Relaxed structures from a DFT study of CH3CNHCH3 adsorbed on Ru(0001)

They can include metastable forms and reference structures, such as a clean host or a free molecule. Learned potentials proposed many of the starting structures, and made any amorphous part.

A slab (C3H7NRu64), relaxed in rev-vdW-DF2 with the first 32 atoms held:
75
Lattice="10.8425 0 0 -5.4212 9.3898 0 0 0 25" pbc="T T F"
Ru 0 1.565 6
Ru 2.711 1.565 6
Ru 5.421 1.565 6
Ru 8.132 1.565 6
Ru -1.355 3.912 6
Ru 1.355 3.912 6
Ru 4.066 3.912 6
Ru 6.777 3.912 6
Ru -2.711 6.26 6
Ru 0 6.26 6
Ru 2.711 6.26 6
Ru 5.421 6.26 6
Ru -4.066 8.607 6
Ru -1.355 8.607 6
Ru 1.355 8.607 6
Ru 4.066 8.607 6
Ru 1.355 0.783 8.138
Ru 4.066 0.783 8.138
Ru 6.777 0.783 8.138
Ru 9.487 0.783 8.138
Ru 0 3.13 8.138
Ru 2.711 3.13 8.138
Ru 5.421 3.13 8.138
Ru 8.132 3.13 8.138
Ru -1.355 5.477 8.138
Ru 1.355 5.477 8.138
Ru 4.066 5.477 8.138
Ru 6.777 5.477 8.138
Ru -2.711 7.825 8.138
Ru 0 7.825 8.138
Ru 2.711 7.825 8.138
Ru 5.421 7.825 8.138
Ru -1.353 3.911 10.25
Ru 0.008 1.557 10.27
Ru 2.717 1.563 10.272
Ru 5.429 1.558 10.269
Ru 8.138 1.562 10.272
Ru 1.362 3.905 10.271
Ru 4.071 3.91 10.265
Ru 6.787 3.909 10.269
Ru -2.701 6.251 10.267
Ru -0.003 6.262 10.258
Ru 2.721 6.259 10.269
Ru 5.427 6.256 10.271
Ru -4.072 8.611 10.273
Ru -1.342 8.604 10.268
Ru 1.357 8.607 10.251
Ru 4.078 8.604 10.271
Ru 1.353 0.797 12.334
Ru 4.072 0.792 12.334
Ru 6.766 0.759 12.333
Ru 9.482 0.786 12.335
Ru -0.002 3.097 12.321
Ru 2.726 3.116 12.332
Ru 5.421 3.13 12.334
Ru 8.151 3.153 12.333
Ru 4.088 5.469 12.328
Ru 6.772 5.468 12.333
Ru -2.741 7.842 12.32
Ru 2.738 7.845 12.321
Ru 5.412 7.819 12.334
Ru -1.369 5.494 12.41
Ru 1.369 5.472 12.36
Ru -0.02 7.833 12.409
C -0.469 6.533 14.001
N 0.756 5.795 14.4
H 0.498 4.875 14.785
H -2.249 7.451 14.851
H 1.929 7.463 14.944
C -1.299 7 15.182
C 1.678 6.467 15.344
H 2.597 5.872 15.429
H -1.553 6.15 15.846
H -0.77 7.762 15.781
H 1.213 6.581 16.337

A slab (C3H7NRu64), relaxed in rev-vdW-DF2 with the first 32 atoms held:
75
Lattice="10.8425 0 0 -5.4212 9.3898 0 0 0 25" pbc="T T F"
Ru 0 1.565 6
Ru 2.711 1.565 6
Ru 5.421 1.565 6
Ru 8.132 1.565 6
Ru -1.355 3.912 6
Ru 1.355 3.912 6
Ru 4.066 3.912 6
Ru 6.777 3.912 6
Ru -2.711 6.26 6
Ru 0 6.26 6
Ru 2.711 6.26 6
Ru 5.421 6.26 6
Ru -4.066 8.607 6
Ru -1.355 8.607 6
Ru 1.355 8.607 6
Ru 4.066 8.607 6
Ru 1.355 0.783 8.138
Ru 4.066 0.783 8.138
Ru 6.777 0.783 8.138
Ru 9.487 0.783 8.138
Ru 0 3.13 8.138
Ru 2.711 3.13 8.138
Ru 5.421 3.13 8.138
Ru 8.132 3.13 8.138
Ru -1.355 5.477 8.138
Ru 1.355 5.477 8.138
Ru 4.066 5.477 8.138
Ru 6.777 5.477 8.138
Ru -2.711 7.825 8.138
Ru 0 7.825 8.138
Ru 2.711 7.825 8.138
Ru 5.421 7.825 8.138
Ru 0.006 1.558 10.276
Ru 2.717 1.558 10.277
Ru 5.427 1.557 10.256
Ru 8.14 1.561 10.254
Ru -1.35 3.907 10.274
Ru 1.362 3.906 10.265
Ru 4.073 3.909 10.275
Ru 6.785 3.904 10.261
Ru -2.707 6.256 10.267
Ru 0.007 6.255 10.274
Ru 2.717 6.255 10.272
Ru 5.429 6.255 10.268
Ru -4.059 8.601 10.271
Ru -1.35 8.607 10.259
Ru 1.362 8.611 10.266
Ru 4.073 8.607 10.26
Ru 1.356 0.774 12.336
Ru 4.051 0.782 12.33
Ru 9.5 0.781 12.331
Ru 0.001 3.126 12.334
Ru 2.715 3.127 12.333
Ru 5.41 3.141 12.324
Ru 8.151 3.139 12.325
Ru -1.36 5.473 12.333
Ru 1.359 5.477 12.336
Ru 4.072 5.478 12.335
Ru 6.779 5.472 12.331
Ru -2.702 7.823 12.334
Ru -0.012 7.792 12.322
Ru 2.731 7.796 12.319
Ru 5.418 7.822 12.334
Ru 6.773 0.766 12.448
C 6.67 0.69 14.473
H 1.43 8.081 14.601
H 6.458 2.833 14.736
N 1.318 8.941 15.158
C 6.493 1.911 15.335
H 5.557 1.843 15.918
H 7.329 2.005 16.052
C 1.216 8.768 16.604
H 1.313 7.7 16.826
H 0.242 9.121 16.977
H 2.013 9.315 17.127

A slab (C3H7NRu64), relaxed in rev-vdW-DF2 with the first 32 atoms held:
75
Lattice="10.8425 0 0 -5.4212 9.3898 0 0 0 25" pbc="T T F"
Ru 0 1.565 6
Ru 2.711 1.565 6
Ru 5.421 1.565 6
Ru 8.132 1.565 6
Ru -1.355 3.912 6
Ru 1.355 3.912 6
Ru 4.066 3.912 6
Ru 6.777 3.912 6
Ru -2.711 6.26 6
Ru 0 6.26 6
Ru 2.711 6.26 6
Ru 5.421 6.26 6
Ru -4.066 8.607 6
Ru -1.355 8.607 6
Ru 1.355 8.607 6
Ru 4.066 8.607 6
Ru 1.355 0.783 8.138
Ru 4.066 0.783 8.138
Ru 6.777 0.783 8.138
Ru 9.487 0.783 8.138
Ru 0 3.13 8.138
Ru 2.711 3.13 8.138
Ru 5.421 3.13 8.138
Ru 8.132 3.13 8.138
Ru -1.355 5.477 8.138
Ru 1.355 5.477 8.138
Ru 4.066 5.477 8.138
Ru 6.777 5.477 8.138
Ru -2.711 7.825 8.138
Ru 0 7.825 8.138
Ru 2.711 7.825 8.138
Ru 5.421 7.825 8.138
Ru 0.002 1.567 10.268
Ru 2.721 1.556 10.275
Ru 5.424 1.557 10.282
Ru 8.134 1.56 10.269
Ru -1.347 3.902 10.265
Ru 1.364 3.909 10.272
Ru 4.074 3.905 10.261
Ru 6.779 3.909 10.276
Ru -2.713 6.261 10.257
Ru 0.005 6.254 10.266
Ru 2.72 6.259 10.261
Ru 5.429 6.258 10.266
Ru -4.054 8.596 10.264
Ru -1.361 8.603 10.263
Ru 1.369 8.608 10.261
Ru 4.073 8.6 10.272
Ru 1.301 0.8 12.313
Ru 6.816 0.802 12.328
Ru 9.481 0.777 12.327
Ru 0.004 3.137 12.33
Ru 5.44 3.147 12.33
Ru 8.127 3.127 12.333
Ru 2.696 3.164 12.322
Ru -1.359 5.433 12.31
Ru 1.37 5.467 12.319
Ru 4.064 5.476 12.333
Ru 6.79 5.498 12.335
Ru 0.035 7.797 12.345
Ru 2.73 7.822 12.324
Ru 5.433 7.824 12.335
Ru -2.741 7.812 12.428
Ru 4.068 0.833 12.462
C -1.644 8.636 13.965
H 3.677 1.504 14.183
N -0.514 7.855 14.434
H -0.798 6.892 14.641
C 3.453 0.478 14.749
H 2.381 0.573 14.972
H 0.803 9.352 15.132
C 0.435 8.364 15.441
H 1.291 7.677 15.473
H 4.056 0.612 15.659
H -0.032 8.422 16.438
